Relaxed surfaces of CoNiZnGa5 (Pmn21)

Miller indices refer to the conventional cell with roughly a = 6.3 Å, b = 6.2 Å, c = 6.2 Å. A slab's termination, or an adsorbate's site, needn't be the most stable one. Unless it was free, the lattice is the bulk crystal's, which may come from another functional.

A (111) slab (6 Co, 30 Ga, 6 Ni and 6 Zn atoms), relaxed in r2SCAN+rVV10 with the first 16 atoms held:
48
Lattice="8.7917 0 0 -4.3128 7.618 0 0 0 24.067" pbc="T T F"
Ga 2.555 3.098 10.6
Ga -0.144 3.142 10.662
Co 1.185 1.137 10.788
Ga -3.249 6.467 11.222
Zn 7.687 0.684 11.429
Ni -1.901 4.431 11.517
Co 4.232 4.471 11.46
Ga 3.234 0.523 11.657
Ga 5.466 2.413 11.662
Ni 5.478 0.135 12.206
Ga -0.144 5.668 12.446
Ga 2.555 5.741 12.467
Ga 1.064 1.492 13.089
Zn 3.404 3.159 13.318
Ga -1.272 3.129 13.36
Ga 5.466 4.969 13.467
Ga 4.174 5.56 7.113
Ga -1.712 5.654 7.191
Co 5.681 3.808 7.276
Ga 5.552 1.416 7.4
Ga -0.955 3.006 7.596
Zn 3.391 3.038 7.656
Ga 1.189 4.976 7.864
Co -0.022 7.027 7.956
Ni 2.532 6.979 8.027
Ga 2.566 0.743 8.707
Ni 1.158 2.742 8.662
Ga -0.201 0.713 8.781
Ga 5.606 4.046 9.496
Zn -0.852 5.644 9.728
Ga 3.243 5.625 9.741
Ga 1.144 7.564 9.879
Ga 6.926 0.502 14.142
Ga 4.089 0.496 14.229
Co 1.19 6.188 14.436
Ga 1.095 3.908 14.929
Co -0.229 1.918 15.061
Ni 2.392 1.87 15.068
Ga -3.294 7.384 15.234
Zn -1.021 5.744 15.437
Ga 3.195 5.707 15.586
Ni 5.448 5.087 15.746
Ga 4.182 3.105 15.913
Ga 6.854 3.236 15.99
Ga 1.117 7.316 16.648
Zn 7.599 0.66 16.944
Ga 3.127 0.487 17.035
Ga 1.026 1.796 17.184

A (111) slab (6 Co, 30 Ga, 6 Ni and 6 Zn atoms), relaxed in r2SCAN+rVV10 with the first 16 atoms held:
48
Lattice="8.7917 0 0 -4.3128 7.618 0 0 0 24.1673" pbc="T T F"
Ga 5.542 4.028 10.6
Zn -0.909 5.694 10.829
Ga 3.207 5.664 10.871
Ga 1.153 7.505 10.978
Ga 2.555 3.098 11.701
Ga -0.144 3.142 11.762
Co 1.185 1.137 11.888
Ga -3.249 6.467 12.323
Zn 7.687 0.684 12.53
Ni -1.901 4.431 12.618
Co 4.232 4.471 12.561
Ga 3.234 0.523 12.758
Ga 5.466 2.413 12.762
Ni 5.478 0.135 13.306
Ga -0.144 5.668 13.547
Ga 2.555 5.741 13.567
Ga 1.275 7.098 6.896
Zn 7.775 0.567 7.054
Ga 3.46 0.818 7.159
Ga 1.145 1.516 7.46
Ga 4.266 5.646 8.172
Ga -1.766 5.664 8.262
Co 5.653 3.817 8.363
Ga -0.954 3.009 8.514
Zn 3.317 3.172 8.606
Ga 5.559 1.531 8.877
Co -0.066 7.032 8.976
Ga 1.143 5 9.112
Ni 2.566 6.993 9.059
Ni 1.145 2.718 9.661
Ga 2.562 0.709 9.936
Ga -0.229 0.708 9.986
Ga 1.04 1.396 14.196
Ga -1.184 3.121 14.43
Zn 3.305 3.168 14.367
Ga 5.447 4.855 14.569
Co 1.198 6.174 15.44
Ga 4.111 0.479 15.527
Ga 6.842 0.525 15.51
Co -0.194 1.921 16.09
Ni 2.344 1.883 16.121
Ga 1.073 3.949 16.19
Zn -1.056 5.829 16.43
Ga 3.218 5.787 16.563
Ga -3.302 7.502 16.722
Ni 5.45 5.091 16.815
Ga 4.09 3.192 16.938
Ga -1.816 3.303 17.074

A (101) slab (6 Co, 30 Ga, 6 Ni and 6 Zn atoms), relaxed in r2SCAN+rVV10 with the first 16 atoms held:
48
Lattice="6.1577 0 0 0 8.8371 0 0 0 26.1941" pbc="T T F"
Ni 2.488 2.856 11.428
Ni 3.669 7.274 11.428
Ga 2.406 0.395 11.665
Ga 3.752 4.813 11.665
Ga 4.54 2.052 12.225
Ga 1.618 6.471 12.225
Ga 0.534 3.928 12.468
Ga 5.624 8.347 12.468
Co 0.577 1.543 12.73
Co 5.581 5.962 12.73
Ga 2.406 2.598 13.888
Ga 3.752 7.017 13.888
Zn 4.537 4.411 14.268
Zn 1.62 8.829 14.268
Ga 5.624 1.788 14.766
Ga 0.534 6.207 14.766
Ga 3.727 0.485 7.22
Ga 2.431 4.904 7.22
Ga 1.426 2.053 7.304
Ni 3.578 2.883 7.272
Ga 4.732 6.472 7.304
Ni 2.58 7.302 7.272
Ga 5.615 3.975 7.902
Ga 0.542 8.394 7.902
Co 5.542 1.592 8.291
Co 0.616 6.011 8.291
Ga 3.754 2.512 9.531
Ga 2.404 6.93 9.531
Zn 1.522 4.261 9.703
Zn 4.635 8.679 9.703
Ga 0.535 1.809 10.295
Ga 5.623 6.228 10.295
Ni 3.66 2.808 15.816
Ni 2.497 7.227 15.816
Ga 3.703 0.379 16.132
Ga 2.455 4.798 16.132
Ga 5.601 3.951 16.798
Ga 0.556 8.37 16.798
Ga 1.622 2.054 16.856
Ga 4.536 6.473 16.856
Co 5.535 1.535 17.159
Co 0.622 5.954 17.159
Ga 3.675 2.736 18.388
Ga 2.483 7.154 18.388
Zn 4.311 0.06 18.782
Zn 1.846 4.478 18.782
Ga 0.131 2.635 19.231
Ga 6.027 7.054 19.231

A (001) slab (8 Co, 40 Ga, 8 Ni and 8 Zn atoms), relaxed in r2SCAN+rVV10 with the first 28 atoms held:
64
Lattice="8.7541 0 0 0.0914 8.7536 0 0 0 26.5703" pbc="T T F"
Co 2.617 1.778 11.101
Co 7.04 6.155 11.101
Ga 5.016 1.579 11.167
Ga 7.214 3.754 11.167
Ga 0.685 5.956 11.167
Ga 2.883 8.131 11.167
Ga 0.686 1.43 12.36
Ni 7.004 1.769 12.39
Ga 2.986 3.706 12.36
Ga 5.109 5.806 12.36
Ni 2.672 6.145 12.39
Ga 7.409 8.083 12.36
Zn 3.351 1.037 13.285
Zn 7.774 5.414 13.285
Ga 5.561 3.227 13.521
Ga 1.229 7.604 13.521
Co 8.348 0.41 14.238
Co 4.017 4.787 14.238
Ga 5.949 0.61 14.304
Ga 8.174 2.811 14.304
Ga 1.618 4.986 14.304
Ga 3.842 7.188 14.304
Ni 3.962 0.42 15.527
Ga 1.525 0.759 15.498
Ga 3.648 2.859 15.498
Ni 8.384 4.797 15.527
Ga 5.948 5.136 15.498
Ga 8.071 7.236 15.498
Ga 1.19 0.285 6.548
Ga 4.125 3.19 6.548
Zn 3.611 0.774 6.775
Co 8.265 0.567 8.018
Ga 5.99 0.718 7.957
Co 3.861 4.871 8.018
Ga 3.733 7.148 7.957
Ga 8.1 2.822 8.105
Ga 1.608 5.06 8.105
Ga 6.01 5.057 8.908
Ga 8.149 7.174 8.908
Ni 3.972 0.409 9.249
Ga 1.485 0.722 9.243
Ga 3.685 2.899 9.243
Ni 8.381 4.8 9.276
Zn 7.599 1.006 10.222
Zn 3.429 5.542 10.222
Ga 5.561 7.65 10.215
Ga 1.084 3.327 10.389
Zn 7.553 1.286 16.342
Zn 3.149 5.592 16.342
Ga 1.07 3.342 16.603
Ga 5.447 7.765 16.624
Co 2.653 1.742 17.346
Co 6.979 6.216 17.359
Ga 7.145 3.892 17.758
Ga 0.548 6.026 17.758
Ga 4.967 1.531 17.936
Ga 2.931 8.18 17.936
Ga 0.722 1.255 18.528
Ga 3.16 3.668 18.528
Ni 7.221 1.719 18.596
Ni 2.719 5.928 18.596
Ga 5.021 5.859 18.56
Ga 7.357 8.171 18.56
Zn 0.598 3.818 19.295

A (100) slab (4 Co, 20 Ga, 4 Ni and 4 Zn atoms), relaxed in r2SCAN+rVV10:
32
Lattice="6.1577 0 0 0 6.2752 0 0 0 26.5892" pbc="T T F"
Ga 3.573 2.053 7.424
Ga 1.279 0.898 7.865
Ga 1.424 3.495 8.188
Zn 4.742 6.15 8.457
Co 5.593 2.181 8.628
Ni 3.661 3.987 8.836
Ga 2.304 5.501 9.93
Ga 5.703 4.138 9.978
Ga 3.742 2.026 10.18
Ga 0.447 1.108 10.44
Zn 1.715 3.214 11.47
Ga 4.527 6.034 11.631
Co 0.572 5.337 11.739
Ni 2.48 0.906 11.797
Ga 2.483 5.148 13.139
Ga 0.513 0.9 13.277
Ga 5.645 4.038 13.312
Ga 3.675 2.01 13.451
Ni 3.678 4.043 14.792
Co 5.585 2.199 14.85
Ga 1.631 2.896 14.958
Zn 4.442 0.076 15.119
Ga 5.71 4.246 16.15
Ga 2.416 5.163 16.41
Ga 0.455 1.001 16.612
Ga 3.854 2.363 16.659
Ni 2.496 0.849 17.753
Co 0.565 5.318 17.961
Zn 1.415 3.013 18.132
Ga 4.734 0.358 18.401
Ga 4.879 4.035 18.725
Ga 2.584 5.19 19.165
